Relaxed structures from a DFT study of these cases:
- MoCl5 adsorbed on a full inhibitor layer of butyltrihydroxysilane (bound by Si(nBu)(OH)3 + OH* → SiC4H11O3* + H2O; 3.6 per nm²) on amorphous Al2O3 with 7.2 OH per nm²
- the reaction [C4H10O3Si]H* + MoCl5 → [C4H10O3Si]MoCl4* + HCl at a full inhibitor layer of butyltrihydroxysilane (bound by Si(nBu)(OH)3 + OH* → SiC4H11O3* + H2O; 3.6 per nm²) on amorphous Al2O3 with 7.2 OH per nm²
- the reaction O-H* + MoCl5 → O-MoCl4* + HCl at a full inhibitor layer of butyltrihydroxysilane (bound by Si(nBu)(OH)3 + OH* → SiC4H11O3* + H2O; 3.6 per nm²) on amorphous Al2O3 with 7.2 OH per nm²
- the reaction MoCl5 → MoCl4* + Cl* at a full inhibitor layer of butyltrihydroxysilane (bound by Si(nBu)(OH)3 + OH* → SiC4H11O3* + H2O; 3.6 per nm²) on amorphous Al2O3 with 7.2 OH per nm²
- MoCl5 adsorbed on a full inhibitor layer of butyltrihydroxysilane (bound by Si(nBu)(OH)3 + OH* → SiC4H11O3* + H2O; 3.6 per nm²), less one molecule per cell, on amorphous Al2O3 with 7.2 OH per nm²
- the reaction O-H* + MoCl5 → O-MoCl4* + HCl at a full inhibitor layer of butyltrihydroxysilane (bound by Si(nBu)(OH)3 + OH* → SiC4H11O3* + H2O; 3.6 per nm²), less one molecule per cell, on amorphous Al2O3 with 7.2 OH per nm²
- the reaction [C4H10O3Si]H* + MoCl5 → [C4H10O3Si]MoCl4* + HCl at a full inhibitor layer of butyltrihydroxysilane (bound by Si(nBu)(OH)3 + OH* → SiC4H11O3* + H2O; 3.6 per nm²), less one molecule per cell, on amorphous Al2O3 with 7.2 OH per nm²

They can include metastable forms and reference structures, such as a clean host or a free molecule. Learned potentials proposed many of the starting structures, and made any amorphous part.

A slab (Al36C16H54O69Si4), relaxed in r2SCAN+rVV10 with the first 52 atoms held:
179
Lattice="10.3634 0 0 -0.0736 10.699 0 0 0 32.5" pbc="T T F"
H 0.559 4.656 6
H 9.607 0.713 6.199
H 5.632 10.403 6.731
O 0.467 5.129 6.829
O 9.748 10.666 6.761
H 9.216 6.821 7.071
O 5.081 10.394 7.52
H 5.85 3.325 7.611
H 1.074 0.032 7.696
O 8.667 6.339 7.703
O 9.895 2.857 7.856
O 7.309 9.059 7.923
O 7.394 1.112 8.008
O 5.21 2.731 8.013
O 2.407 3.369 8.13
Al 9.449 4.684 8.081
Al 1.776 5.05 8.104
O 2.843 6.349 8.106
Al 8.641 10.293 8.097
O 1.708 0.529 8.281
Al 1.059 2.227 8.485
Al 5.694 1.061 8.626
O 7.882 4.029 8.639
O 9.609 8.793 8.656
Al 8.473 2.212 8.85
Al 5.698 9.097 8.78
Al 8.071 7.672 8.858
O 3.776 9.044 9.201
Al 3.864 3.176 9.336
O 0.419 4.942 9.326
O 9.387 0.712 9.424
Al 3.141 7.388 9.432
O 4.031 1.361 9.509
O 6.329 7.542 9.528
Al 2.936 10.63 9.5
O 5.972 10.427 9.972
Al 6.879 4.149 10.114
O 0.801 2.328 10.245
O 5.134 4.168 10.174
Al 10.305 8.272 10.16
O 1.593 7.613 10.329
O 9.011 7.104 10.36
O 7.605 2.534 10.503
O 2.728 4.054 10.619
Al 0.226 0.58 10.739
O 4.096 6.629 10.674
Al 0.954 4.024 10.781
O 1.936 10.629 10.955
O 7.274 5.504 11.122
Al 5.875 6.843 11.183
O 9.971 9.604 11.252
Al 4.009 4.947 11.604
Al 5.908 10.111 11.647
Al 8.881 5.961 11.729
O 10.045 4.568 11.952
Al 8.023 1.808 12.079
Al 1.977 7.253 12.081
O 9.75 1.329 12.195
O 6.391 8.435 12.213
O 4.406 10.515 12.504
O 6.915 0.536 12.581
O 2.472 5.634 12.571
O 5.236 5.971 12.611
O 4.505 3.554 12.736
O 0.254 7.406 12.661
Al 2.566 10.383 12.691
Al 10.096 9.108 12.902
O 2.732 8.518 13.057
O 7.641 3.116 13.165
O 2.309 1.428 13.313
O 0.884 10.219 13.522
O 8.589 5.948 13.562
Al 0.414 1.199 13.675
Al 6.011 3.324 13.734
Al 3.505 2.577 13.809
Al 9.649 4.39 13.793
Al 7.081 8.48 13.9
O 8.829 8.604 13.996
Al 5.344 0.216 14.067
O 0.301 2.921 14.275
Al 2.271 5.354 14.318
Al 5.129 6.131 14.308
O 5.079 1.907 14.468
O 0.553 5.507 14.542
Al 9.942 7.034 14.501
H 1.205 3.251 14.61
O 2.665 3.736 14.818
O 6.635 9.977 14.809
O 9.399 0.932 14.873
O 6.002 4.684 14.863
O 3.497 6.564 14.856
O 6.462 7.149 14.871
Al 2.827 8.327 14.925
O 3.825 10.018 14.884
O 0.976 8.06 15.175
O 8.666 4.104 15.316
Al 7.568 5.569 15.258
Al 8.049 10.697 15.651
Al 9.162 2.49 15.783
H 3.753 10.278 15.817
O 8.938 6.73 16.024
H 0.787 8.438 16.044
O 7.601 1.628 16.38
H 2.559 3.005 16.439
H 5.833 7.871 16.724
O 2.998 8.465 16.673
O 8.836 9.802 16.899
O 10.255 2.627 17.127
O 7.277 5.488 17.168
O 2.583 2.482 17.265
O 5.466 0.599 17.369
H 4.961 3.271 17.358
H 8.36 9.172 17.441
H 6.8 4.699 17.519
H 0.198 10.571 17.469
O 1.142 0.294 17.589
H 10.074 4.264 17.595
Si 8.784 6.168 17.565
O 5.559 8.24 17.575
Si 6.566 1.742 17.673
O 5.871 3.244 17.684
Si 1.16 1.92 17.863
Si 3.95 8.262 17.934
O 9.909 5.127 18.037
H 4.999 0.074 18.056
H 3.815 5.891 18.195
H 7.688 8.012 18.672
H 2.967 10.063 18.751
H 2.418 6.623 18.933
C 3.507 6.717 18.856
C 8.524 7.36 18.95
O 3.833 9.644 18.865
H 8.186 0.708 19.124
H 9.404 7.991 19.114
C 7.54 1.587 19.23
H 8.222 2.449 19.276
C 1.122 2.284 19.681
H 1.163 3.373 19.814
H 4.571 4.444 20.005
H 3.22 1.924 20.082
H 0.15 1.969 20.08
H 7.222 6.038 20.064
C 4.163 6.538 20.225
H 5.215 6.844 20.178
C 8.103 6.658 20.264
H 0.62 6.786 20.331
H 2.192 0.527 20.35
H 9.372 4.91 20.382
H 6.049 0.634 20.475
C 6.708 1.51 20.514
C 2.245 1.615 20.479
H 6.051 2.386 20.574
C 4.089 5.104 20.737
H 3.038 4.795 20.773
H 3.689 7.212 20.948
C 9.157 5.804 20.972
H 7.763 7.437 20.957
H 9.19 0.175 21.069
C 0.094 6.542 21.256
C 7.56 1.439 21.781
H 8.189 2.336 21.838
H 10.276 7.476 21.797
H 7.753 9.987 21.753
C 8.433 0.192 21.857
H 8.718 5.46 21.914
H 0.768 5.933 21.86
C 2.197 1.916 21.973
H 2.25 2.999 22.124
C 4.735 4.924 22.103
H 5.789 5.216 22.077
H 4.294 1.535 22.359
H 1.223 1.601 22.366
H 4.685 3.888 22.444
H 3.257 0.141 22.626
C 3.317 1.226 22.739
H 6.9 1.47 22.653
H 8.958 0.134 22.812
H 4.242 5.546 22.855
H 3.285 1.457 23.805

A slab (Al36C16Cl4H53MoO69Si4, net moment 1 μB), relaxed in r2SCAN+rVV10 with the first 52 atoms held:
183
Lattice="10.3634 0 0 -0.0736 10.699 0 0 0 32.5" pbc="T T F"
H 0.559 4.656 6
H 9.607 0.713 6.199
H 5.632 10.403 6.731
O 0.467 5.129 6.829
O 9.748 10.666 6.761
H 9.216 6.821 7.071
O 5.081 10.394 7.52
H 5.85 3.325 7.611
H 1.074 0.032 7.696
O 8.667 6.339 7.703
O 9.895 2.857 7.856
O 7.309 9.059 7.923
O 7.394 1.112 8.008
O 5.21 2.731 8.013
O 2.407 3.369 8.13
Al 9.449 4.684 8.081
Al 1.776 5.05 8.104
O 2.843 6.349 8.106
Al 8.641 10.293 8.097
O 1.708 0.529 8.281
Al 1.059 2.227 8.485
Al 5.694 1.061 8.626
O 7.882 4.029 8.639
O 9.609 8.793 8.656
Al 8.473 2.212 8.85
Al 5.698 9.097 8.78
Al 8.071 7.672 8.858
O 3.776 9.044 9.201
Al 3.864 3.176 9.336
O 0.419 4.942 9.326
O 9.387 0.712 9.424
Al 3.141 7.388 9.432
O 4.031 1.361 9.509
O 6.329 7.542 9.528
Al 2.936 10.63 9.5
O 5.972 10.427 9.972
Al 6.879 4.149 10.114
O 0.801 2.328 10.245
O 5.134 4.168 10.174
Al 10.305 8.272 10.16
O 1.593 7.613 10.329
O 9.011 7.104 10.36
O 7.605 2.534 10.503
O 2.728 4.054 10.619
Al 0.226 0.58 10.739
O 4.096 6.629 10.674
Al 0.954 4.024 10.781
O 1.936 10.629 10.955
O 7.274 5.504 11.122
Al 5.875 6.843 11.183
O 9.971 9.604 11.252
Al 4.009 4.947 11.604
Al 5.887 10.1 11.642
Al 8.878 5.97 11.728
O 10.019 4.553 11.916
Al 8.012 1.802 12.077
Al 1.987 7.215 12.103
O 9.723 1.29 12.223
O 6.419 8.472 12.261
O 4.394 10.509 12.519
O 6.867 0.548 12.592
O 4.562 3.496 12.644
O 2.499 5.618 12.63
O 5.262 5.947 12.577
O 0.257 7.39 12.647
Al 2.539 10.352 12.682
Al 10.095 9.077 12.893
O 7.661 3.121 13.149
O 2.72 8.525 13.067
O 2.305 1.359 13.297
O 8.578 5.949 13.555
O 0.843 10.191 13.565
Al 0.345 1.154 13.731
Al 3.532 2.514 13.657
Al 6.025 3.333 13.686
Al 9.646 4.363 13.733
Al 5.427 0.227 14.025
Al 7.153 8.58 13.964
O 8.893 8.565 14.045
O 0.347 2.9 14.246
Al 5.197 6.164 14.257
O 5.093 1.902 14.453
H 1.33 3.221 14.46
Al 2.279 5.358 14.479
O 0.529 5.472 14.45
Al 9.966 7.004 14.524
O 2.678 3.652 14.65
O 6.034 4.697 14.786
O 3.594 6.584 14.776
O 6.497 7.206 14.846
Al 2.921 8.28 14.932
O 3.983 9.899 14.944
O 6.765 10.117 14.894
O 9.349 1.06 15.056
Al 7.612 5.557 15.191
O 1.091 7.935 15.221
O 8.733 4.122 15.286
Al 9.602 2.722 15.892
H 3.967 10.183 15.873
Al 7.97 0.375 15.988
O 8.951 6.735 16.109
H 3.309 3.015 16.175
H 0.993 8.031 16.18
H 5.973 7.92 16.489
O 2.137 5.367 16.578
O 3.157 8.129 16.747
Cl 1.451 0.066 16.759
O 0.571 3.272 16.936
H 2.563 6.161 16.948
O 8.324 2.091 17.02
O 7.115 5.503 16.991
O 6.506 0.676 17.235
O 3.274 3.017 17.156
H 6.604 4.718 17.313
O 8.834 10.099 17.268
O 5.779 8.298 17.365
H 5.641 0.203 17.454
H 4.948 3.165 17.452
Si 1.933 3.952 17.474
O 5.918 3.289 17.612
Si 8.52 6.193 17.62
H 9.941 4.41 17.675
Si 4.244 8.585 17.823
O 4.257 10.282 17.847
H 3.496 0.06 17.956
Si 6.992 2.112 17.95
O 9.502 5.076 18.243
Mo 10.14 10.209 18.405
Cl 0.673 8.14 18.601
H 7.86 8.189 18.998
H 6.845 6.812 19.09
C 7.899 7.108 19.106
C 1.982 4.374 19.283
H 1.908 5.464 19.385
Cl 0.747 1.327 19.496
H 4.129 4.281 19.545
H 3.225 7.158 19.531
C 3.955 7.974 19.559
C 7.305 2.13 19.76
H 3.305 2.769 19.846
H 1.072 3.994 19.751
H 4.888 7.525 19.919
H 8.31 1.769 19.99
H 7.289 3.189 20.049
C 3.231 3.852 20.004
H 2.641 9.591 20.192
H 6.337 0.288 20.333
H 5.253 1.668 20.322
Cl 9.019 9.926 20.422
H 8.775 5.649 20.458
C 8.509 6.709 20.457
C 6.272 1.353 20.584
H 9.442 7.25 20.613
C 3.518 9.049 20.566
H 4.316 9.793 20.645
H 5.972 5.675 20.84
H 1.796 6.955 21.296
C 3.264 4.132 21.506
H 7.042 7.938 21.458
C 7.544 6.976 21.615
H 3.257 5.215 21.673
C 6.514 5.864 21.772
H 1.033 8.453 21.825
H 4.22 3.773 21.901
H 1.151 3.879 21.982
C 1.86 7.765 22.026
C 3.194 8.498 21.954
C 6.478 1.53 22.084
H 2.103 2.402 22.115
H 7.006 4.93 22.057
H 7.505 1.243 22.333
H 6.388 2.594 22.329
C 2.124 3.483 22.281
H 4.008 7.833 22.268
H 5.77 6.095 22.538
H 8.106 7.075 22.549
H 4.46 0.973 22.649
H 3.182 9.323 22.673
H 5.548 10.349 22.739
C 5.491 0.721 22.912
H 1.699 7.328 23.013
H 2.231 3.654 23.353
H 5.618 0.904 23.98

A slab (Al36C16Cl4H53MoO69Si4, net moment 1 μB), relaxed in r2SCAN+rVV10 with the first 52 atoms held:
183
Lattice="10.3634 0 0 -0.0736 10.699 0 0 0 32.5" pbc="T T F"
H 0.559 4.656 6
H 9.607 0.713 6.199
H 5.632 10.403 6.731
O 0.467 5.129 6.829
O 9.748 10.666 6.761
H 9.216 6.821 7.071
O 5.081 10.394 7.52
H 5.85 3.325 7.611
H 1.074 0.032 7.696
O 8.667 6.339 7.703
O 9.895 2.857 7.856
O 7.309 9.059 7.923
O 7.394 1.112 8.008
O 5.21 2.731 8.013
O 2.407 3.369 8.13
Al 9.449 4.684 8.081
Al 1.776 5.05 8.104
O 2.843 6.349 8.106
Al 8.641 10.293 8.097
O 1.708 0.529 8.281
Al 1.059 2.227 8.485
Al 5.694 1.061 8.626
O 7.882 4.029 8.639
O 9.609 8.793 8.656
Al 8.473 2.212 8.85
Al 5.698 9.097 8.78
Al 8.071 7.672 8.858
O 3.776 9.044 9.201
Al 3.864 3.176 9.336
O 0.419 4.942 9.326
O 9.387 0.712 9.424
Al 3.141 7.388 9.432
O 4.031 1.361 9.509
O 6.329 7.542 9.528
Al 2.936 10.63 9.5
O 5.972 10.427 9.972
Al 6.879 4.149 10.114
O 0.801 2.328 10.245
O 5.134 4.168 10.174
Al 10.305 8.272 10.16
O 1.593 7.613 10.329
O 9.011 7.104 10.36
O 7.605 2.534 10.503
O 2.728 4.054 10.619
Al 0.226 0.58 10.739
O 4.096 6.629 10.674
Al 0.954 4.024 10.781
O 1.936 10.629 10.955
O 7.274 5.504 11.122
Al 5.875 6.843 11.183
O 9.971 9.604 11.252
Al 4.009 4.947 11.604
Al 5.91 10.11 11.639
Al 8.884 5.948 11.722
O 10.044 4.553 11.953
Al 8.019 1.815 12.085
Al 1.989 7.257 12.076
O 9.744 1.329 12.196
O 6.389 8.434 12.192
O 4.398 10.516 12.471
O 6.896 0.553 12.576
O 2.486 5.643 12.575
O 5.23 5.979 12.625
O 4.519 3.557 12.736
O 0.264 7.414 12.656
Al 2.561 10.399 12.7
Al 10.098 9.119 12.9
O 2.73 8.526 13.053
O 7.651 3.116 13.196
O 2.285 1.458 13.26
O 0.878 10.228 13.544
O 8.6 5.935 13.553
Al 0.391 1.201 13.688
Al 3.489 2.586 13.787
Al 6.01 3.339 13.755
Al 9.626 4.375 13.809
Al 7.08 8.468 13.874
Al 5.312 0.226 14.024
O 8.824 8.614 13.975
O 0.265 2.905 14.318
Al 2.282 5.361 14.32
Al 5.137 6.145 14.33
O 5.062 1.908 14.471
O 0.562 5.487 14.518
Al 9.965 7.02 14.451
H 1.165 3.246 14.634
O 9.301 0.916 14.847
O 2.675 3.746 14.812
O 6.504 7.134 14.842
O 6.559 9.948 14.76
O 3.724 10.087 14.827
O 6.01 4.694 14.895
O 3.495 6.598 14.881
Al 2.819 8.36 14.92
O 0.985 8.056 15.158
Al 7.581 5.609 15.287
O 8.646 4.111 15.369
Al 7.965 10.649 15.622
H 3.544 10.482 15.696
Al 9.058 2.455 15.781
O 9.033 6.726 15.975
H 0.747 8.426 16.016
H 2.471 2.566 16.159
O 7.462 1.603 16.357
O 2.279 1.666 16.49
O 2.957 8.593 16.697
O 8.402 9.638 16.921
O 10.12 2.379 17.155
O 7.329 5.652 17.247
H 5.876 8.22 17.168
H 4.389 2.856 17.306
H 5.743 3.961 17.35
H 9.253 9.836 17.335
O 5.546 0.233 17.38
H 6.582 6.224 17.539
Si 8.92 6.237 17.537
Si 1.07 1.548 17.612
Si 6.368 1.607 17.577
H 9.992 4.163 17.575
O 5.322 7.532 17.567
H 1.484 10.064 17.553
O 0.689 10.616 17.608
C 5.313 3.09 17.844
Si 3.773 8.025 17.949
O 9.931 5.056 17.958
H 4.879 10.512 18.045
H 1.925 6.518 18.429
H 3.448 5.687 18.586
C 2.939 6.625 18.834
H 8.396 8.28 18.829
O 3.907 9.375 18.911
O 7.301 1.46 19.003
C 9.028 7.402 18.958
H 10.065 7.771 18.987
H 2.048 3.138 19.166
C 1.573 2.157 19.281
C 5.023 3.392 19.33
H 3.971 3.662 19.444
H 5.621 5.442 19.368
H 3.434 1.103 19.638
H 6.932 4.331 19.693
H 0.649 2.36 19.831
H 4.366 9.284 19.756
C 5.873 4.518 19.901
H 2.012 0.189 20.026
H 5.141 2.499 19.958
C 2.441 1.194 20.09
H 9.114 5.641 20.233
H 7.62 6.545 20.347
C 8.706 6.656 20.268
C 2.86 6.797 20.358
Cl 6.624 9.597 20.497
Mo 7.773 0.99 20.65
H 2.367 7.749 20.594
H 1.09 5.616 20.666
H 2.574 4.711 20.793
H 3.871 6.873 20.781
Cl 9.666 10.624 20.793
C 2.113 5.668 21.058
Cl 8.866 2.96 21.182
C 5.656 4.71 21.395
H 10.292 7.541 21.413
C 9.222 7.332 21.532
C 2.58 1.557 21.565
H 4.592 4.726 21.635
H 3.242 2.423 21.679
H 6.09 5.647 21.746
H 8.733 8.3 21.651
H 1.6 1.868 21.946
H 4.045 0.007 21.985
H 6.112 3.903 21.969
C 3.099 0.382 22.384
H 2.307 10.257 22.365
Cl 6.549 1.292 22.536
C 2.099 5.825 22.572
H 9.462 5.505 22.677
C 8.991 6.485 22.774
H 7.925 6.32 22.943
H 1.604 6.753 22.867
H 3.116 5.856 22.971
H 1.574 5 23.056
H 3.27 0.653 23.428
H 9.397 6.965 23.667

A slab (Al36C12Cl5H44MoO67Si3, net moment 1 μB), relaxed in r2SCAN+rVV10 with the first 52 atoms held:
168
Lattice="10.3634 0 0 -0.0736 10.699 0 0 0 30" pbc="T T F"
H 0.559 4.656 6
H 9.607 0.713 6.199
H 5.632 10.403 6.731
O 0.467 5.129 6.829
O 9.748 10.666 6.761
H 9.216 6.821 7.071
O 5.081 10.394 7.52
H 5.85 3.325 7.611
H 1.074 0.032 7.696
O 8.667 6.339 7.703
O 9.895 2.857 7.856
O 7.309 9.059 7.923
O 7.394 1.112 8.008
O 5.21 2.731 8.013
O 2.407 3.369 8.13
Al 9.449 4.684 8.081
Al 1.776 5.05 8.104
O 2.843 6.349 8.106
Al 8.641 10.293 8.097
O 1.708 0.529 8.281
Al 1.059 2.227 8.485
Al 5.694 1.061 8.626
O 7.882 4.029 8.639
O 9.609 8.793 8.656
Al 8.473 2.212 8.85
Al 5.698 9.097 8.78
Al 8.071 7.672 8.858
O 3.776 9.044 9.201
Al 3.864 3.176 9.336
O 0.419 4.942 9.326
O 9.387 0.712 9.424
Al 3.141 7.388 9.432
O 4.031 1.361 9.509
O 6.329 7.542 9.528
Al 2.936 10.63 9.5
O 5.972 10.427 9.972
Al 6.879 4.149 10.114
O 0.801 2.328 10.245
O 5.134 4.168 10.174
Al 10.305 8.272 10.16
O 1.593 7.613 10.329
O 9.011 7.104 10.36
O 7.605 2.534 10.503
O 2.728 4.054 10.619
Al 0.226 0.58 10.739
O 4.096 6.629 10.674
Al 0.954 4.024 10.781
O 1.936 10.629 10.955
O 7.274 5.504 11.122
Al 5.875 6.843 11.183
O 9.971 9.604 11.252
Al 4.009 4.947 11.604
Al 5.875 10.101 11.639
Al 8.884 5.952 11.713
O 10.06 4.575 11.937
Al 8.002 1.799 12.09
Al 2.012 7.233 12.098
O 9.715 1.294 12.19
O 6.388 8.453 12.227
O 4.386 10.529 12.511
O 6.858 0.532 12.606
O 5.273 5.954 12.588
O 0.283 7.42 12.635
O 2.529 5.645 12.681
Al 2.541 10.405 12.665
O 4.513 3.566 12.761
Al 10.121 9.121 12.893
O 2.745 8.558 13.034
O 7.618 3.078 13.201
O 2.289 1.437 13.275
O 8.619 5.965 13.526
O 0.887 10.238 13.521
Al 0.349 1.196 13.705
Al 3.503 2.543 13.752
Al 6.008 3.32 13.783
Al 9.752 4.409 13.781
Al 7.133 8.531 13.901
Al 5.413 0.241 14.013
O 8.872 8.594 13.985
O 0.173 2.873 14.288
Al 5.208 6.173 14.27
Al 9.975 7.057 14.428
O 5.042 1.895 14.476
O 0.576 5.546 14.504
Al 2.309 5.455 14.542
H 1.675 3.329 14.84
O 2.612 3.691 14.794
O 3.624 6.693 14.791
O 6.546 7.166 14.837
O 9.305 0.808 14.909
O 6.03 4.712 14.871
Al 2.889 8.385 14.887
O 3.924 9.971 14.945
O 6.665 9.992 14.855
O 1.019 8.099 15.111
Al 7.616 5.618 15.178
O 8.73 4.228 15.314
Al 9.163 2.543 15.532
H 0.743 8.663 15.843
Al 7.941 0.175 15.904
H 3.894 10.228 15.877
O 7.478 1.907 16.026
O 9.013 6.814 15.993
O 1.408 0.293 16.583
O 2.194 5.76 16.585
O 2.996 8.368 16.733
H 6.975 2.288 16.757
O 10.113 2.382 17.045
H 1.357 5.476 16.998
H 1.891 10.307 16.982
O 7.351 5.571 17.149
H 6.059 9.718 17.115
H 5.311 6.842 17.223
O 9.179 10.542 17.306
O 6.647 10.423 17.422
Si 0.233 0.937 17.534
Si 8.894 6.179 17.484
Si 3.062 6.928 17.471
H 10.003 4.148 17.567
H 6.886 4.871 17.624
O 4.587 6.328 17.588
Cl 4.165 1.241 17.87
O 10.027 5.078 17.877
H 8.764 10.296 18.154
H 7.955 8.083 18.672
Cl 6.882 2.705 18.879
C 8.681 7.301 18.927
H 1.23 7.132 19.073
Mo 5.917 0.523 19.165
H 1.963 4.719 19.199
C 2.289 6.862 19.155
H 9.611 7.807 19.202
H 1.946 9.871 19.209
C 0.732 0.907 19.309
H 1.549 1.636 19.397
Cl 5.012 9.11 19.511
H 0.316 9.514 19.748
C 2.41 5.492 19.834
H 2.739 7.63 19.792
C 1.128 10.248 19.837
H 10.274 1.307 19.912
H 3.467 5.225 19.94
H 7.179 6.051 19.868
C 8.16 6.475 20.118
Cl 7.862 10.638 20.172
H 8.827 5.623 20.29
Cl 5.049 1.242 21.149
H 0.695 5.785 21.091
H 1.219 3.347 21.202
C 1.734 5.45 21.2
H 7.337 8.103 21.252
C 1.606 10.274 21.288
H 2.489 0.306 21.375
C 8.032 7.271 21.41
H 2.046 9.3 21.528
H 9.003 7.721 21.649
C 1.762 4.062 21.826
H 2.787 3.698 21.928
H 2.22 6.174 21.865
H 0.153 0.886 22.129
H 10.059 9.868 22.239
C 0.51 10.595 22.295
H 6.58 5.967 22.353
C 7.556 6.409 22.569
H 1.303 4.054 22.817
H 8.254 5.589 22.757
H 0.901 10.578 23.313
H 7.464 6.987 23.489

A slab (Al36C12Cl5H44MoO67Si3, net moment 1 μB), relaxed in r2SCAN+rVV10 with the first 52 atoms held:
168
Lattice="10.3634 0 0 -0.0736 10.699 0 0 0 30" pbc="T T F"
H 0.559 4.656 6
H 9.607 0.713 6.199
H 5.632 10.403 6.731
O 0.467 5.129 6.829
O 9.748 10.666 6.761
H 9.216 6.821 7.071
O 5.081 10.394 7.52
H 5.85 3.325 7.611
H 1.074 0.032 7.696
O 8.667 6.339 7.703
O 9.895 2.857 7.856
O 7.309 9.059 7.923
O 7.394 1.112 8.008
O 5.21 2.731 8.013
O 2.407 3.369 8.13
Al 9.449 4.684 8.081
Al 1.776 5.05 8.104
O 2.843 6.349 8.106
Al 8.641 10.293 8.097
O 1.708 0.529 8.281
Al 1.059 2.227 8.485
Al 5.694 1.061 8.626
O 7.882 4.029 8.639
O 9.609 8.793 8.656
Al 8.473 2.212 8.85
Al 5.698 9.097 8.78
Al 8.071 7.672 8.858
O 3.776 9.044 9.201
Al 3.864 3.176 9.336
O 0.419 4.942 9.326
O 9.387 0.712 9.424
Al 3.141 7.388 9.432
O 4.031 1.361 9.509
O 6.329 7.542 9.528
Al 2.936 10.63 9.5
O 5.972 10.427 9.972
Al 6.879 4.149 10.114
O 0.801 2.328 10.245
O 5.134 4.168 10.174
Al 10.305 8.272 10.16
O 1.593 7.613 10.329
O 9.011 7.104 10.36
O 7.605 2.534 10.503
O 2.728 4.054 10.619
Al 0.226 0.58 10.739
O 4.096 6.629 10.674
Al 0.954 4.024 10.781
O 1.936 10.629 10.955
O 7.274 5.504 11.122
Al 5.875 6.843 11.183
O 9.971 9.604 11.252
Al 4.009 4.947 11.604
Al 8.878 5.945 11.693
Al 5.939 10.152 11.694
Al 8.063 1.773 12.05
O 10.067 4.586 11.97
Al 1.976 7.26 12.084
O 9.812 1.412 12.156
O 6.344 8.396 12.157
O 7.313 0.279 12.419
O 2.446 5.625 12.566
O 5.229 5.96 12.617
O 0.272 7.464 12.721
O 4.479 10.546 12.676
O 4.49 3.574 12.778
Al 2.569 10.387 12.761
Al 10.039 9.157 12.893
O 2.765 8.483 13.075
O 2.236 1.487 13.219
O 7.538 2.991 13.193
O 8.615 5.971 13.516
O 0.847 10.227 13.527
Al 0.4 1.225 13.633
Al 3.431 2.597 13.767
Al 5.959 3.26 13.817
Al 9.746 4.456 13.809
Al 7.046 8.518 13.785
O 8.796 8.626 14.015
O 0.276 2.939 14.315
Al 2.268 5.338 14.31
Al 5.102 6.12 14.31
Al 4.991 0.146 14.463
O 4.932 1.906 14.54
Al 9.963 7.122 14.524
O 0.571 5.591 14.584
H 1.216 3.244 14.666
O 6.456 9.946 14.694
O 9.34 0.914 14.77
O 2.587 3.713 14.823
O 6.468 7.16 14.798
O 3.186 10.223 14.754
O 6.032 4.702 14.893
O 3.466 6.53 14.861
Al 2.79 8.297 14.943
Al 7.612 5.6 15.037
O 8.675 4.163 15.287
O 0.985 8.111 15.348
H 2.812 0.048 15.45
Al 7.951 0.073 15.453
Al 9.113 2.491 15.651
H 0.732 8.865 15.915
O 7.481 1.725 16.048
O 8.835 6.692 15.984
H 6.241 7.979 16.321
H 2.553 2.463 16.365
O 3.535 8.472 16.546
O 5.041 0.007 16.617
O 2.362 1.552 16.65
H 6.859 1.991 16.742
O 8.431 9.845 16.8
H 4.491 0.717 16.989
O 10.178 2.408 17.047
O 0.543 10.479 17.13
O 6.113 8.336 17.231
H 9.943 10.216 17.155
H 7.779 9.302 17.259
Si 4.686 9.187 17.37
Si 0.945 1.338 17.524
H 10.01 4.146 17.49
Si 9.031 6.287 17.57
H 6.841 6.713 17.794
O 9.999 5.05 17.857
O 7.371 5.885 17.891
Cl 5.534 2.935 18.132
H 10.301 8.275 18.099
Cl 4.433 5.857 18.443
C 9.593 7.657 18.662
H 8.749 8.312 18.895
C 4.412 9.525 19.156
H 3.514 10.15 19.247
H 5.998 0.385 19.251
C 1.215 1.519 19.347
H 2.407 3.329 19.443
H 0.682 3.608 19.52
Mo 6.142 4.794 19.519
H 2.023 0.848 19.664
H 0.725 6.501 19.699
H 4.173 8.585 19.669
H 0.309 1.12 19.824
C 5.601 10.215 19.838
C 1.473 2.936 19.865
Cl 8.122 3.786 19.895
H 6.455 9.528 19.868
C 10.274 7.184 19.953
H 1.177 8.904 20.182
H 9.214 9.784 20.491
H 9.565 6.603 20.558
Cl 6.6 6.67 20.778
C 0.456 8.341 20.788
H 4.511 0.685 21.206
Cl 5.008 3.861 21.216
H 6.905 1.492 21.339
C 9.74 9.281 21.307
C 5.28 10.683 21.253
C 1.545 3.003 21.388
H 2.399 4.999 21.438
H 1.017 7.928 21.633
H 2.42 2.44 21.733
H 0.657 4.952 21.69
H 0.671 2.49 21.806
H 4.938 9.826 21.845
C 6.541 0.648 21.932
C 1.592 4.432 21.91
H 8.995 8.731 21.89
H 10.161 10.058 21.948
H 7.296 10.645 22.049
H 6.28 1.026 22.922
H 1.75 4.466 22.99
